Relaxed structures from a DFT study of interstitial Cl in amorphous In-Zn oxide (In:Zn = 1:1)

They can include metastable forms and reference structures, such as a clean host or a free molecule. Learned potentials proposed many of the starting structures, and made any amorphous part.

A periodic cell (ClIn36O90Zn36, charge -1), relaxed in r2SCAN:
163
Lattice="12.8171 0 0 0 12.8171 0 0 0 12.8171" pbc="T T T"
O 6.674 0.761 0.02
O 3.733 5.286 0.017
O 0.018 1.052 0.105
O 1.165 6.037 0.211
In 1.938 2.133 0.258
O 11.134 6.144 0.278
Zn 6.774 7.342 0.286
O 12.741 8.959 0.302
O 4.036 2.589 0.593
O 4.549 10.355 0.615
O 9.942 3.188 0.792
O 7.322 9.163 0.797
In 8.134 2.082 0.859
Zn 11.386 10.105 0.893
O 1.101 11.337 1.024
In 6.342 11.502 0.975
Zn 12.711 7.168 1.054
In 5.307 4.61 1.191
Zn 9.604 12.167 1.175
In 3.149 11.874 1.312
Zn 2.326 4.92 1.417
O 2.674 7.949 1.414
O 1.012 3.547 1.646
In 9.801 5.067 1.607
Zn 1.353 9.454 1.662
O 5.928 6.581 1.912
O 11.343 11.859 1.887
O 6.374 2.915 2.028
O 8.112 11.397 2.122
In 0.299 0.217 2.18
O 2.353 0.899 2.157
In 4.285 8.796 2.272
O 5.008 12.539 2.303
O 9.023 6.993 2.423
In 4.39 1.857 2.501
In 8.259 9.187 2.609
O 10.417 9.403 2.59
O 3.815 4.487 2.688
O 2.822 10.299 2.846
O 8.686 1.486 2.891
O 0.089 7.988 2.854
O 11.272 5.133 3.216
Zn 7.327 6.121 3.202
O 8.427 4.5 3.342
O 5.877 9.556 3.291
In 10.941 7.465 3.357
O 12.25 1.678 3.479
In 0.176 3.817 3.522
Zn 7.393 2.832 3.727
Zn 8.216 12.599 3.681
In 11.329 10.939 3.791
Zn 5.187 11.362 3.916
Zn 10.368 1.569 3.959
Zn 1.481 7.492 4.083
O 0.41 11.826 4.079
In 4.025 5.633 4.346
O 1.385 5.553 4.368
O 3.505 7.664 4.419
O 4.477 2.006 4.484
O 10.015 12.43 4.541
Zn 2.05 10.811 4.569
O 8.142 8.873 4.659
O 6.138 6.301 4.795
Zn 6.057 8.25 4.802
O 6.826 12.042 4.839
In 9.832 4.942 4.895
Zn 0.226 0.789 5.167
O 10.443 6.905 5.253
O 3.802 11.518 5.263
Zn 3.593 0.635 5.389
O 10.225 2.92 5.42
O 6.984 2.23 5.525
O 0.352 3.193 5.549
O 1.396 9.096 5.504
O 11.121 9.921 5.573
Zn 7.421 10.428 5.699
O 3.588 4.471 5.966
O 1.846 0.67 6.083
Zn 5.073 2.958 6.14
O 5.806 9.501 6.249
In 9.487 8.458 6.318
Zn 7.098 0.375 6.393
In 1.38 4.804 6.397
O 8.458 4.877 6.47
In 3.089 8.181 6.532
In 10.324 11.96 6.627
O 11.868 0.567 6.793
In 8.508 2.834 6.82
In 6.743 5.949 6.906
In 12.635 9.411 6.911
Zn 4.714 11.076 6.939
O 8.828 10.482 7.017
In 11.735 2.731 7.069
O 8.914 0.616 7.197
O 4.305 1.444 7.263
O 4.862 7.024 7.303
O 2.119 6.525 7.448
O 7.895 7.643 7.462
O 5.728 4.211 7.643
O 11.069 8.172 7.744
In 2.277 1.607 7.846
O 12.402 4.777 7.767
O 3.632 9.71 7.842
O 6.249 11.979 7.804
In 3.887 5.202 7.995
Zn 5.652 8.718 7.993
O 2.324 3.723 8.243
O 11.606 11.004 8.19
O 10.072 3.022 8.334
O 7.212 2.099 8.497
O 0.979 8.851 8.505
Zn 5.61 0.933 8.557
Zn 7.869 11.017 8.649
O 0.284 1.988 8.656
In 11.729 6.542 8.849
O 2.026 12.616 9.03
In 12.63 12.711 9.012
In 9.132 1.365 9.297
Zn 10.772 9.567 9.271
Zn 1.849 7.119 9.388
In 2.197 10.3 9.36
O 6.827 5.848 9.486
In 8.195 7.447 9.53
In 0.669 3.814 9.633
In 6.817 3.773 9.696
O 8.857 9.569 9.704
O 9.927 6.043 9.821
O 6.142 8.613 9.798
Zn 9.987 4.136 10.041
O 3.58 5.98 9.977
O 8.422 12.352 10.021
O 0.446 5.899 10.151
O 11.048 0.662 10.277
Zn 5.338 6.796 10.304
O 5.169 0.731 10.418
O 11.47 8.231 10.513
O 3.79 10.888 10.461
Zn 3.401 12.761 10.526
O 0.416 11.055 10.592
O 8.604 2.942 10.691
O 2.117 8.43 10.89
O 5.301 3.56 11.027
Zn 6.833 12.747 11.026
O 11.715 3.715 11.051
Zn 3.531 4.288 11.136
Zn 0.243 9.095 11.203
Zn 10.022 12.165 11.219
O 1.883 3.311 11.302
In 5.045 9.662 11.401
Zn 10.317 7.058 11.605
O 8.408 7.564 11.681
O 6.713 10.941 11.738
In 8.367 9.639 11.789
Zn 5.193 1.909 12.026
Zn 12.635 5.158 12.007
O 5.04 7.678 12.075
Zn 0.85 12.156 12.08
In 11.125 2.059 12.216
O 2.659 0.224 12.269
In 2.918 7.144 12.323
O 10.007 10.714 12.449
O 9.542 0.715 12.671
Cl 7.578 4.938 12.735

A periodic cell (ClIn36O90Zn36, charge -1), relaxed in HSE06:
163
Lattice="12.8171 0 0 0 12.8171 0 0 0 12.8171" pbc="T T T"
O 6.683 0.773 0.028
O 3.756 5.293 0.02
O 0.013 1.067 0.116
O 1.184 6.041 0.214
In 1.934 2.14 0.27
O 11.141 6.132 0.265
Zn 6.779 7.333 0.29
O 12.731 8.966 0.308
O 4.031 2.591 0.605
O 4.562 10.391 0.615
O 9.923 3.2 0.773
O 7.354 9.14 0.805
In 8.135 2.087 0.874
Zn 11.365 10.099 0.904
Zn 12.712 7.166 1.038
O 1.105 11.351 1.022
In 6.345 11.534 0.974
In 5.311 4.622 1.219
Zn 9.614 12.166 1.171
In 3.142 11.893 1.31
Zn 2.339 4.925 1.426
O 2.695 7.981 1.4
In 9.816 5.064 1.607
Zn 1.35 9.463 1.645
O 1.036 3.546 1.676
O 5.963 6.557 1.913
O 11.346 11.853 1.9
O 6.371 2.916 2.029
O 8.106 11.398 2.109
In 0.297 0.215 2.182
O 2.349 0.897 2.151
In 4.273 8.86 2.254
O 5.005 12.548 2.297
O 9.055 6.984 2.416
In 4.397 1.85 2.496
In 8.278 9.189 2.607
O 10.422 9.405 2.612
O 3.827 4.547 2.708
O 2.811 10.32 2.834
O 8.691 1.482 2.886
O 0.078 7.959 2.851
O 11.262 5.112 3.218
Zn 7.349 6.121 3.205
O 8.439 4.499 3.337
O 5.853 9.555 3.296
In 10.943 7.457 3.361
O 12.253 1.677 3.472
In 0.171 3.817 3.534
Zn 7.402 2.832 3.724
Zn 8.233 12.589 3.676
In 11.332 10.944 3.803
Zn 5.204 11.38 3.919
Zn 10.374 1.57 3.969
Zn 1.457 7.468 4.101
O 0.406 11.828 4.074
O 1.303 5.542 4.402
In 4.07 5.656 4.374
O 4.475 2.011 4.468
O 3.467 7.645 4.463
O 10.024 12.427 4.55
O 8.15 8.881 4.645
Zn 2.051 10.811 4.571
O 6.151 6.318 4.801
Zn 6.055 8.268 4.811
O 6.849 12.037 4.841
In 9.826 4.937 4.891
Zn 0.226 0.791 5.17
O 10.422 6.9 5.239
O 3.808 11.535 5.253
Zn 3.586 0.653 5.392
O 10.223 2.926 5.424
O 6.991 2.227 5.524
O 1.382 9.107 5.516
O 0.341 3.179 5.557
O 11.128 9.924 5.576
Zn 7.435 10.423 5.71
O 3.577 4.483 5.958
O 1.845 0.678 6.088
Zn 5.071 2.954 6.144
In 9.496 8.454 6.311
O 5.83 9.501 6.271
Zn 7.108 0.379 6.394
In 1.371 4.788 6.399
O 8.435 4.864 6.442
In 3.042 8.169 6.551
In 10.33 11.963 6.632
O 11.863 0.567 6.797
In 8.508 2.836 6.813
In 6.747 5.959 6.913
In 12.631 9.418 6.918
Zn 4.722 11.07 6.917
O 8.85 10.479 7.019
In 11.734 2.723 7.071
O 8.923 0.612 7.205
O 4.293 1.453 7.271
O 4.85 7.015 7.293
O 2.108 6.508 7.455
O 7.939 7.614 7.461
O 5.722 4.233 7.633
O 11.089 8.156 7.727
In 2.268 1.6 7.845
O 12.398 4.765 7.768
O 3.634 9.701 7.832
O 6.249 11.988 7.796
In 3.879 5.199 7.984
Zn 5.568 8.716 8.011
O 2.318 3.713 8.238
O 11.615 11.004 8.188
O 10.07 3.014 8.316
O 7.206 2.109 8.476
O 1.008 8.862 8.48
Zn 5.604 0.936 8.564
Zn 7.882 11.031 8.643
O 0.285 1.979 8.66
In 11.722 6.523 8.836
O 2.017 12.611 9.029
In 12.626 12.709 9.015
In 9.123 1.376 9.286
Zn 10.766 9.545 9.257
Zn 1.847 7.096 9.401
In 2.195 10.294 9.361
O 6.831 5.849 9.487
In 8.185 7.452 9.525
In 0.671 3.8 9.63
In 6.809 3.779 9.678
O 8.854 9.573 9.713
O 9.929 6.041 9.803
O 6.134 8.615 9.799
Zn 9.998 4.129 10.028
O 3.59 5.968 9.962
O 8.411 12.375 10.018
O 0.43 5.877 10.135
O 11.042 0.66 10.268
Zn 5.337 6.796 10.307
O 5.164 0.705 10.424
O 11.481 8.222 10.499
O 3.771 10.855 10.478
Zn 3.398 12.734 10.533
O 0.43 11.056 10.593
O 8.588 2.956 10.651
O 2.108 8.4 10.896
O 5.279 3.527 10.971
Zn 6.829 12.742 11.038
O 11.716 3.698 11.052
Zn 3.53 4.294 11.144
Zn 0.243 9.094 11.206
Zn 9.996 12.184 11.22
O 1.864 3.33 11.321
In 5.061 9.667 11.408
Zn 10.321 7.042 11.584
O 8.415 7.566 11.662
In 8.374 9.629 11.796
O 6.726 10.932 11.759
Zn 5.189 1.915 12.022
Zn 12.656 5.153 11.999
O 5.039 7.695 12.077
Zn 0.854 12.168 12.082
In 11.125 2.062 12.221
O 2.659 0.238 12.272
In 2.929 7.145 12.335
O 9.997 10.72 12.447
O 9.548 0.73 12.681
Cl 7.558 4.919 12.727

A periodic cell (In36O90Zn36), relaxed in r2SCAN:
162
Lattice="12.8171 0 0 0 12.8171 0 0 0 12.8171" pbc="T T T"
O 12.802 1.119 0.099
Zn 6.862 7.309 0.148
In 1.914 2.169 0.238
O 1.16 6.079 0.237
O 11.133 6.171 0.283
O 12.731 8.984 0.285
O 4.027 2.56 0.592
O 9.772 3.325 0.643
O 4.492 10.408 0.604
In 8.125 2.027 0.849
O 7.315 9.109 0.797
In 5.338 4.4 0.886
Zn 11.371 10.126 0.882
O 1.062 11.396 0.988
In 6.323 11.485 0.975
Zn 12.696 7.202 1.071
O 6.828 5.779 1.236
Zn 9.594 12.165 1.179
In 3.111 11.944 1.276
Zn 2.374 4.957 1.411
O 2.646 8.013 1.451
O 1.058 3.589 1.644
In 9.814 5.103 1.636
Zn 1.279 9.524 1.665
O 11.331 11.874 1.896
O 6.425 2.83 1.965
O 2.332 0.943 2.142
O 8.101 11.377 2.11
In 0.275 0.252 2.174
In 4.15 8.997 2.338
O 4.99 12.549 2.301
In 4.4 1.851 2.504
O 9.071 6.989 2.478
O 3.971 4.6 2.558
In 8.288 9.169 2.591
O 10.427 9.418 2.585
O 8.736 1.46 2.871
O 0.092 8.038 2.862
O 2.706 10.42 2.855
Zn 7.361 5.983 3.101
O 11.326 5.157 3.217
O 5.851 9.594 3.258
O 8.525 4.423 3.361
In 10.964 7.501 3.402
O 12.249 1.721 3.478
In 0.209 3.834 3.511
Zn 7.429 2.801 3.7
Zn 8.245 12.582 3.664
In 11.325 10.954 3.8
Zn 5.201 11.431 3.935
Zn 10.376 1.582 3.994
Zn 1.496 7.553 4.069
O 0.384 11.876 4.093
O 1.505 5.591 4.341
In 3.935 5.642 4.282
O 3.531 7.726 4.375
O 4.486 2.044 4.475
O 6.137 6.334 4.579
O 8.138 8.89 4.646
Zn 2.024 10.898 4.625
O 10.021 12.443 4.568
Zn 6.056 8.281 4.758
O 6.846 12.065 4.831
In 9.896 4.939 4.901
Zn 0.212 0.816 5.172
O 10.473 6.908 5.287
O 3.812 11.549 5.28
Zn 3.612 0.671 5.396
O 6.999 2.249 5.526
O 10.241 2.922 5.46
O 0.351 3.263 5.544
O 1.405 9.135 5.508
O 11.121 9.907 5.564
Zn 7.431 10.444 5.685
O 3.636 4.492 5.937
O 1.852 0.722 6.057
Zn 5.101 2.995 6.13
O 5.809 9.518 6.225
In 9.481 8.464 6.319
Zn 7.114 0.391 6.38
In 1.404 4.842 6.403
O 8.469 4.901 6.429
In 3.125 8.224 6.495
In 10.318 11.988 6.647
In 6.739 5.953 6.735
O 11.87 0.597 6.813
In 8.501 2.869 6.845
In 12.631 9.423 6.917
O 8.826 10.493 7.016
Zn 4.726 11.082 6.961
In 11.747 2.77 7.088
O 8.901 0.647 7.226
O 4.91 7.035 7.186
O 4.315 1.491 7.252
O 2.164 6.569 7.432
O 7.853 7.632 7.443
O 5.785 4.264 7.641
In 2.279 1.644 7.828
O 12.427 4.816 7.774
O 11.054 8.195 7.752
O 3.631 9.723 7.835
O 6.256 12.01 7.805
In 3.932 5.239 7.95
Zn 5.743 8.681 7.951
O 2.348 3.763 8.207
O 11.593 11.026 8.189
O 10.069 3.05 8.351
Zn 5.632 0.973 8.527
O 0.96 8.871 8.53
O 7.212 2.163 8.569
Zn 7.877 11.03 8.65
O 0.296 2.03 8.661
In 11.765 6.582 8.851
O 2.021 12.644 8.995
In 12.625 12.746 8.996
In 9.129 1.391 9.323
Zn 10.762 9.584 9.272
In 2.203 10.338 9.334
Zn 1.888 7.149 9.378
In 8.203 7.415 9.508
In 0.72 3.852 9.636
O 6.843 5.839 9.673
O 8.84 9.548 9.698
In 6.861 3.797 9.824
O 9.956 6.066 9.805
O 6.115 8.6 9.789
O 3.633 5.953 9.934
Zn 10.028 4.167 10.038
O 8.414 12.363 10.028
O 0.488 5.933 10.155
O 11.037 0.687 10.278
O 5.152 0.809 10.393
Zn 5.329 6.821 10.352
O 3.806 10.943 10.425
O 11.488 8.257 10.511
Zn 3.375 12.808 10.493
O 0.421 11.091 10.573
O 8.656 2.983 10.757
O 2.159 8.461 10.884
Zn 6.782 12.7 10.987
O 11.763 3.755 11.053
Zn 3.597 4.317 11.118
O 1.999 3.267 11.229
Zn 0.263 9.134 11.185
Zn 10.019 12.181 11.223
O 5.508 3.686 11.412
In 5 9.669 11.384
Zn 10.348 7.078 11.592
O 8.427 7.524 11.669
O 6.691 10.907 11.732
In 8.354 9.622 11.779
Zn 12.637 5.224 12.005
Zn 5.18 1.83 12.053
O 5.04 7.711 12.13
Zn 0.809 12.218 12.054
O 2.638 0.269 12.239
In 11.084 2.119 12.189
In 2.898 7.204 12.365
O 9.982 10.721 12.442
O 9.567 0.732 12.69
O 6.67 0.689 12.814
O 3.702 5.336 12.785
